Relaxed surfaces of Si3WTa11B14Ti (Pmmn)

Miller indices refer to the conventional cell with roughly a = 3.3 Å, b = 3.1 Å, c = 64.0 Å. A slab's termination, or an adsorbate's site, needn't be the most stable one. Unless it was free, the lattice is the bulk crystal's, which may come from another functional.

A (001) slab with Si6W2 beyond the crystal's formula (28 B, 12 Si, 22 Ta, 2 Ti and 4 W atoms), relaxed in r2SCAN:
68
Lattice="3.1441 0 0 0 3.2724 0 0 0 88.1808" pbc="T T F"
Si 2.358 2.454 7.399
Si 0.786 0.818 8.685
W 2.358 2.454 10.049
Si 0.786 0.818 11.318
Si 2.358 2.454 12.656
W 0.786 0.818 13.969
Si 2.358 2.454 15.257
Si 0.786 0.818 16.558
Ta 2.358 2.454 17.964
B 0.786 0.818 18.826
B 2.358 0.818 19.782
Ta 0.786 2.454 20.541
Ta 2.358 0.818 22.364
B 0.786 2.454 23.109
B 2.358 2.454 24.057
Ti 0.786 0.818 24.926
B 2.358 2.454 25.794
B 0.786 2.454 26.747
Ta 2.358 0.818 27.49
Ta 0.786 2.454 29.304
B 2.358 0.818 30.046
B 0.786 0.818 31.093
Ta 2.358 2.454 31.834
Ta 0.786 0.818 33.65
B 2.358 2.454 34.376
B 0.786 2.454 35.345
Ta 2.358 0.818 36.245
B 0.786 2.454 37.144
B 2.358 2.454 38.113
Ta 0.786 0.818 38.837
Ta 2.358 2.454 40.655
B 0.786 0.818 41.395
B 2.358 0.818 42.446
Ta 0.786 2.454 43.183
Ta 2.358 0.818 44.998
B 0.786 2.454 45.735
B 2.358 2.454 46.785
Ta 0.786 0.818 47.526
Ta 2.358 2.454 49.344
B 0.786 0.818 50.068
B 2.358 0.818 51.037
Ta 0.786 2.454 51.936
B 2.358 0.818 52.836
B 0.786 0.818 53.804
Ta 2.358 2.454 54.531
Ta 0.786 0.818 56.346
B 2.358 2.454 57.088
B 0.786 2.454 58.134
Ta 2.358 0.818 58.877
Ta 0.786 2.454 60.691
B 2.358 0.818 61.434
B 0.786 0.818 62.387
Ti 2.358 2.454 63.254
B 0.786 0.818 64.124
B 2.358 0.818 65.072
Ta 0.786 2.454 65.816
Ta 2.358 0.818 67.639
B 0.786 2.454 68.399
B 2.358 2.454 69.354
Ta 0.786 0.818 70.217
Si 2.358 2.454 71.623
Si 0.786 0.818 72.923
W 2.358 2.454 74.212
Si 0.786 0.818 75.525
Si 2.358 2.454 76.863
W 0.786 0.818 78.132
Si 2.358 2.454 79.496
Si 0.786 0.818 80.781

A (001) slab with Si4W2 beyond the crystal's formula (28 B, 10 Si, 22 Ta, 2 Ti and 4 W atoms), relaxed in r2SCAN:
66
Lattice="3.1441 0 0 0 3.2724 0 0 0 85.5772" pbc="T T F"
Si 0.786 0.818 7.535
W 2.358 2.454 8.8
Si 0.786 0.818 10.056
Si 2.358 2.454 11.355
W 0.786 0.818 12.669
Si 2.358 2.454 13.962
Si 0.786 0.818 15.269
Ta 2.358 2.454 16.666
B 0.786 0.818 17.53
B 2.358 0.818 18.485
Ta 0.786 2.454 19.243
Ta 2.358 0.818 21.067
B 0.786 2.454 21.811
B 2.358 2.454 22.76
Ti 0.786 0.818 23.629
B 2.358 2.454 24.496
B 0.786 2.454 25.449
Ta 2.358 0.818 26.192
Ta 0.786 2.454 28.006
B 2.358 0.818 28.748
B 0.786 0.818 29.794
Ta 2.358 2.454 30.536
Ta 0.786 0.818 32.351
B 2.358 2.454 33.077
B 0.786 2.454 34.046
Ta 2.358 0.818 34.945
B 0.786 2.454 35.844
B 2.358 2.454 36.813
Ta 0.786 0.818 37.537
Ta 2.358 2.454 39.354
B 0.786 0.818 40.094
B 2.358 0.818 41.145
Ta 0.786 2.454 41.881
Ta 2.358 0.818 43.696
B 0.786 2.454 44.433
B 2.358 2.454 45.483
Ta 0.786 0.818 46.223
Ta 2.358 2.454 48.04
B 0.786 0.818 48.764
B 2.358 0.818 49.733
Ta 0.786 2.454 50.632
B 2.358 0.818 51.532
B 0.786 0.818 52.5
Ta 2.358 2.454 53.227
Ta 0.786 0.818 55.041
B 2.358 2.454 55.783
B 0.786 2.454 56.829
Ta 2.358 0.818 57.571
Ta 0.786 2.454 59.385
B 2.358 0.818 60.128
B 0.786 0.818 61.081
Ti 2.358 2.454 61.948
B 0.786 0.818 62.817
B 2.358 0.818 63.766
Ta 0.786 2.454 64.51
Ta 2.358 0.818 66.334
B 0.786 2.454 67.092
B 2.358 2.454 68.047
Ta 0.786 0.818 68.911
Si 2.358 2.454 70.308
Si 0.786 0.818 71.615
W 2.358 2.454 72.908
Si 0.786 0.818 74.223
Si 2.358 2.454 75.521
W 0.786 0.818 76.777
Si 2.358 2.454 78.042

A (001) slab with Si2 beyond the crystal's formula (56 B, 14 Si, 44 Ta, 4 Ti and 4 W atoms), relaxed in r2SCAN:
122
Lattice="3.1441 0 0 0 6.5448 0 0 0 80.3863" pbc="T T F"
Si 0.786 0.819 7.49
Si 2.358 2.402 8.746
Si 2.358 5.781 8.746
W 0.786 4.092 10.048
W 0.786 0.819 10.126
Si 2.358 2.468 11.355
Si 2.358 5.715 11.355
Si 0.786 4.092 12.629
Si 0.786 0.819 12.673
Ta 2.358 2.464 14.076
Ta 2.358 5.719 14.076
B 0.786 0.819 14.935
B 0.786 4.092 14.937
B 2.358 0.819 15.892
B 2.358 4.092 15.894
Ta 0.786 2.456 16.653
Ta 0.786 5.727 16.653
Ta 2.358 0.819 18.475
Ta 2.358 4.092 18.475
B 0.786 2.455 19.217
B 0.786 5.728 19.217
B 2.358 2.455 20.167
B 2.358 5.728 20.167
Ti 0.786 0.819 21.036
Ti 0.786 4.092 21.035
B 2.358 2.455 21.903
B 2.358 5.727 21.903
B 0.786 2.455 22.856
B 0.786 5.728 22.856
Ta 2.358 0.819 23.598
Ta 2.358 4.091 23.598
Ta 0.786 2.455 25.412
Ta 0.786 5.727 25.412
B 2.358 0.819 26.154
B 2.358 4.091 26.154
B 0.786 0.819 27.199
B 0.786 4.091 27.2
Ta 2.358 2.455 27.942
Ta 2.358 5.727 27.942
Ta 0.786 0.819 29.756
Ta 0.786 4.091 29.756
B 2.358 2.455 30.483
B 2.358 5.727 30.483
B 0.786 2.455 31.451
B 0.786 5.727 31.451
Ta 2.358 0.819 32.35
Ta 2.358 4.091 32.35
B 0.786 2.455 33.249
B 0.786 5.727 33.249
B 2.358 2.455 34.218
B 2.358 5.727 34.218
Ta 0.786 0.818 34.942
Ta 0.786 4.091 34.942
Ta 2.358 2.454 36.759
Ta 2.358 5.727 36.759
B 0.786 0.818 37.499
B 0.786 4.091 37.499
B 2.358 4.091 38.55
B 2.358 0.818 38.55
Ta 0.786 2.454 39.286
Ta 0.786 5.727 39.286
Ta 2.358 0.818 41.101
Ta 2.358 4.09 41.101
B 0.786 2.454 41.836
B 0.786 5.727 41.836
B 2.358 2.454 42.888
B 2.358 5.726 42.888
Ta 0.786 0.818 43.627
Ta 0.786 4.09 43.627
Ta 2.358 2.454 45.444
Ta 2.358 5.726 45.444
B 0.786 0.818 46.168
B 0.786 4.09 46.168
B 2.358 0.818 47.137
B 2.358 4.09 47.137
Ta 0.786 2.454 48.036
Ta 0.786 5.726 48.036
B 2.358 0.818 48.936
B 2.358 4.09 48.936
B 0.786 0.818 49.904
B 0.786 4.09 49.904
Ta 2.358 2.454 50.631
Ta 2.358 5.726 50.631
Ta 0.786 0.818 52.445
Ta 0.786 4.09 52.445
B 2.358 2.454 53.187
B 2.358 5.726 53.187
B 0.786 2.454 54.232
B 0.786 5.726 54.232
Ta 2.358 0.817 54.975
Ta 2.358 4.09 54.975
Ta 0.786 2.453 56.788
Ta 0.786 5.726 56.788
B 2.358 0.817 57.531
B 2.358 4.09 57.531
B 0.786 0.817 58.483
B 0.786 4.089 58.483
Ti 2.358 2.453 59.351
Ti 2.358 5.726 59.35
B 0.786 0.817 60.219
B 0.786 4.089 60.219
B 2.358 0.817 61.169
B 2.358 4.089 61.169
Ta 0.786 2.453 61.911
Ta 0.786 5.726 61.911
Ta 2.358 0.817 63.733
Ta 2.358 4.089 63.733
B 0.786 2.453 64.492
B 0.786 5.726 64.494
B 2.358 2.453 65.45
B 2.358 5.726 65.451
Ta 0.786 0.826 66.31
Ta 0.786 4.081 66.31
Si 2.358 5.726 67.713
Si 2.358 2.453 67.758
Si 0.786 0.83 69.032
Si 0.786 4.077 69.032
W 2.358 2.453 70.338
W 2.358 5.726 70.261
Si 0.786 0.764 71.64
Si 0.786 4.143 71.64
Si 2.358 5.726 72.896

A (001) slab with B28Si2Ta22Ti2 beyond the crystal's formula (56 B, 8 Si, 44 Ta, 4 Ti and 2 W atoms), relaxed in r2SCAN:
114
Lattice="3.1441 0 0 0 3.2724 0 0 0 134.0932" pbc="T T F"
Si 0.786 0.818 7.517
Ta 2.358 2.454 8.895
B 0.786 0.818 9.684
B 2.358 0.818 10.692
Ta 0.786 2.454 11.435
Ta 2.358 0.818 13.251
B 0.786 2.454 13.997
B 2.358 2.454 14.945
Ti 0.786 0.818 15.815
B 2.358 2.454 16.683
B 0.786 2.454 17.634
Ta 2.358 0.818 18.377
Ta 0.786 2.454 20.191
B 2.358 0.818 20.934
B 0.786 0.818 21.978
Ta 2.358 2.454 22.721
Ta 0.786 0.818 24.535
B 2.358 2.454 25.263
B 0.786 2.454 26.23
Ta 2.358 0.818 27.13
B 0.786 2.454 28.029
B 2.358 2.454 28.998
Ta 0.786 0.818 29.721
Ta 2.358 2.454 31.54
B 0.786 0.818 32.279
B 2.358 0.818 33.33
Ta 0.786 2.454 34.066
Ta 2.358 0.818 35.881
B 0.786 2.454 36.617
B 2.358 2.454 37.668
Ta 0.786 0.818 38.408
Ta 2.358 2.454 40.226
B 0.786 0.818 40.95
B 2.358 0.818 41.918
Ta 0.786 2.454 42.817
B 2.358 0.818 43.717
B 0.786 0.818 44.686
Ta 2.358 2.454 45.412
Ta 0.786 0.818 47.227
B 2.358 2.454 47.968
B 0.786 2.454 49.014
Ta 2.358 0.818 49.756
Ta 0.786 2.454 51.57
B 2.358 0.818 52.313
B 0.786 0.818 53.266
Ti 2.358 2.454 54.132
B 0.786 0.818 55.002
B 2.358 0.818 55.951
Ta 0.786 2.454 56.695
Ta 2.358 0.818 58.518
B 0.786 2.454 59.275
B 2.358 2.454 60.229
Ta 0.786 0.818 61.098
Si 2.358 2.454 62.487
Si 0.786 0.818 63.789
W 2.358 2.454 65.097
Si 0.786 0.818 66.382
Si 2.358 2.454 67.711
W 0.786 0.818 68.996
Si 2.358 2.454 70.304
Si 0.786 0.818 71.606
Ta 2.358 2.454 72.995
B 0.786 0.818 73.864
B 2.358 0.818 74.819
Ta 0.786 2.454 75.575
Ta 2.358 0.818 77.399
B 0.786 2.454 78.142
B 2.358 2.454 79.091
Ti 0.786 0.818 79.961
B 2.358 2.454 80.827
B 0.786 2.454 81.781
Ta 2.358 0.818 82.523
Ta 0.786 2.454 84.337
B 2.358 0.818 85.079
B 0.786 0.818 86.125
Ta 2.358 2.454 86.866
Ta 0.786 0.818 88.681
B 2.358 2.454 89.407
B 0.786 2.454 90.376
Ta 2.358 0.818 91.276
B 0.786 2.454 92.175
B 2.358 2.454 93.143
Ta 0.786 0.818 93.868
Ta 2.358 2.454 95.685
B 0.786 0.818 96.425
B 2.358 0.818 97.476
Ta 0.786 2.454 98.212
Ta 2.358 0.818 100.027
B 0.786 2.454 100.763
B 2.358 2.454 101.815
Ta 0.786 0.818 102.554
Ta 2.358 2.454 104.372
B 0.786 0.818 105.095
B 2.358 0.818 106.064
Ta 0.786 2.454 106.964
B 2.358 0.818 107.863
B 0.786 0.818 108.83
Ta 2.358 2.454 109.559
Ta 0.786 0.818 111.372
B 2.358 2.454 112.115
B 0.786 2.454 113.159
Ta 2.358 0.818 113.902
Ta 0.786 2.454 115.716
B 2.358 0.818 116.459
B 0.786 0.818 117.41
Ti 2.358 2.454 118.278
B 0.786 0.818 119.148
B 2.358 0.818 120.096
Ta 0.786 2.454 120.843
Ta 2.358 0.818 122.658
B 0.786 2.454 123.402
B 2.358 2.454 124.409
Ta 0.786 0.818 125.199
Si 2.358 2.454 126.576

A (001) slab (28 B, 6 Si, 22 Ta, 2 Ti and 2 W atoms), relaxed in r2SCAN:
60
Lattice="3.1441 0 0 0 3.2724 0 0 0 77.7297" pbc="T T F"
Si 2.358 2.454 7.514
W 0.786 0.818 8.776
Si 2.358 2.454 10.048
Si 0.786 0.818 11.32
Ta 2.358 2.454 12.742
B 0.786 0.818 13.6
B 2.358 0.818 14.559
Ta 0.786 2.454 15.317
Ta 2.358 0.818 17.14
B 0.786 2.454 17.883
B 2.358 2.454 18.832
Ti 0.786 0.818 19.701
B 2.358 2.454 20.569
B 0.786 2.454 21.521
Ta 2.358 0.818 22.264
Ta 0.786 2.454 24.079
B 2.358 0.818 24.821
B 0.786 0.818 25.867
Ta 2.358 2.454 26.609
Ta 0.786 0.818 28.424
B 2.358 2.454 29.151
B 0.786 2.454 30.119
Ta 2.358 0.818 31.019
B 0.786 2.454 31.919
B 2.358 2.454 32.888
Ta 0.786 0.818 33.612
Ta 2.358 2.454 35.43
B 0.786 0.818 36.17
B 2.358 0.818 37.221
Ta 0.786 2.454 37.957
Ta 2.358 0.818 39.773
B 0.786 2.454 40.509
B 2.358 2.454 41.56
Ta 0.786 0.818 42.3
Ta 2.358 2.454 44.118
B 0.786 0.818 44.842
B 2.358 0.818 45.811
Ta 0.786 2.454 46.71
B 2.358 0.818 47.61
B 0.786 0.818 48.578
Ta 2.358 2.454 49.306
Ta 0.786 0.818 51.12
B 2.358 2.454 51.863
B 0.786 2.454 52.908
Ta 2.358 0.818 53.651
Ta 0.786 2.454 55.465
B 2.358 0.818 56.208
B 0.786 0.818 57.161
Ti 2.358 2.454 58.029
B 0.786 0.818 58.897
B 2.358 0.818 59.847
Ta 0.786 2.454 60.59
Ta 2.358 0.818 62.413
B 0.786 2.454 63.171
B 2.358 2.454 64.129
Ta 0.786 0.818 64.988
Si 2.358 2.454 66.41
Si 0.786 0.818 67.682
W 2.358 2.454 68.953
Si 0.786 0.818 70.216

A (001) slab with B28Si4Ta22Ti2 beyond the crystal's formula (56 B, 10 Si, 44 Ta, 4 Ti and 2 W atoms), relaxed in r2SCAN:
116
Lattice="3.1441 0 0 0 3.2724 0 0 0 136.6968" pbc="T T F"
Si 2.358 2.454 7.495
Si 0.786 0.818 8.707
Ta 2.358 2.454 10.19
B 0.786 0.818 10.991
B 2.358 0.818 11.989
Ta 0.786 2.454 12.741
Ta 2.358 0.818 14.561
B 0.786 2.454 15.303
B 2.358 2.454 16.254
Ti 0.786 0.818 17.122
B 2.358 2.454 17.99
B 0.786 2.454 18.942
Ta 2.358 0.818 19.685
Ta 0.786 2.454 21.498
B 2.358 0.818 22.242
B 0.786 0.818 23.286
Ta 2.358 2.454 24.029
Ta 0.786 0.818 25.843
B 2.358 2.454 26.571
B 0.786 2.454 27.538
Ta 2.358 0.818 28.437
B 0.786 2.454 29.337
B 2.358 2.454 30.305
Ta 0.786 0.818 31.029
Ta 2.358 2.454 32.846
B 0.786 0.818 33.586
B 2.358 0.818 34.637
Ta 0.786 2.454 35.373
Ta 2.358 0.818 37.188
B 0.786 2.454 37.924
B 2.358 2.454 38.974
Ta 0.786 0.818 39.714
Ta 2.358 2.454 41.531
B 0.786 0.818 42.256
B 2.358 0.818 43.224
Ta 0.786 2.454 44.123
B 2.358 0.818 45.022
B 0.786 0.818 45.991
Ta 2.358 2.454 46.717
Ta 0.786 0.818 48.532
B 2.358 2.454 49.273
B 0.786 2.454 50.319
Ta 2.358 0.818 51.061
Ta 0.786 2.454 52.874
B 2.358 0.818 53.617
B 0.786 0.818 54.57
Ti 2.358 2.454 55.436
B 0.786 0.818 56.305
B 2.358 0.818 57.254
Ta 0.786 2.454 57.998
Ta 2.358 0.818 59.821
B 0.786 2.454 60.577
B 2.358 2.454 61.532
Ta 0.786 0.818 62.401
Si 2.358 2.454 63.789
Si 0.786 0.818 65.092
W 2.358 2.454 66.399
Si 0.786 0.818 67.684
Si 2.358 2.454 69.013
W 0.786 0.818 70.298
Si 2.358 2.454 71.605
Si 0.786 0.818 72.907
Ta 2.358 2.454 74.296
B 0.786 0.818 75.165
B 2.358 0.818 76.119
Ta 0.786 2.454 76.876
Ta 2.358 0.818 78.699
B 0.786 2.454 79.443
B 2.358 2.454 80.391
Ti 0.786 0.818 81.261
B 2.358 2.454 82.127
B 0.786 2.454 83.08
Ta 2.358 0.818 83.822
Ta 0.786 2.454 85.636
B 2.358 0.818 86.378
B 0.786 0.818 87.424
Ta 2.358 2.454 88.165
Ta 0.786 0.818 89.98
B 2.358 2.454 90.706
B 0.786 2.454 91.674
Ta 2.358 0.818 92.574
B 0.786 2.454 93.473
B 2.358 2.454 94.441
Ta 0.786 0.818 95.165
Ta 2.358 2.454 96.983
B 0.786 0.818 97.723
B 2.358 0.818 98.773
Ta 0.786 2.454 99.509
Ta 2.358 0.818 101.324
B 0.786 2.454 102.06
B 2.358 2.454 103.111
Ta 0.786 0.818 103.85
Ta 2.358 2.454 105.668
B 0.786 0.818 106.392
B 2.358 0.818 107.36
Ta 0.786 2.454 108.26
B 2.358 0.818 109.159
B 0.786 0.818 110.126
Ta 2.358 2.454 110.854
Ta 0.786 0.818 112.668
B 2.358 2.454 113.411
B 0.786 2.454 114.455
Ta 2.358 0.818 115.198
Ta 0.786 2.454 117.012
B 2.358 0.818 117.754
B 0.786 0.818 118.707
Ti 2.358 2.454 119.575
B 0.786 0.818 120.443
B 2.358 0.818 121.394
Ta 0.786 2.454 122.136
Ta 2.358 0.818 123.956
B 0.786 2.454 124.707
B 2.358 2.454 125.705
Ta 0.786 0.818 126.506
Si 2.358 2.454 127.99
Si 0.786 0.818 129.201
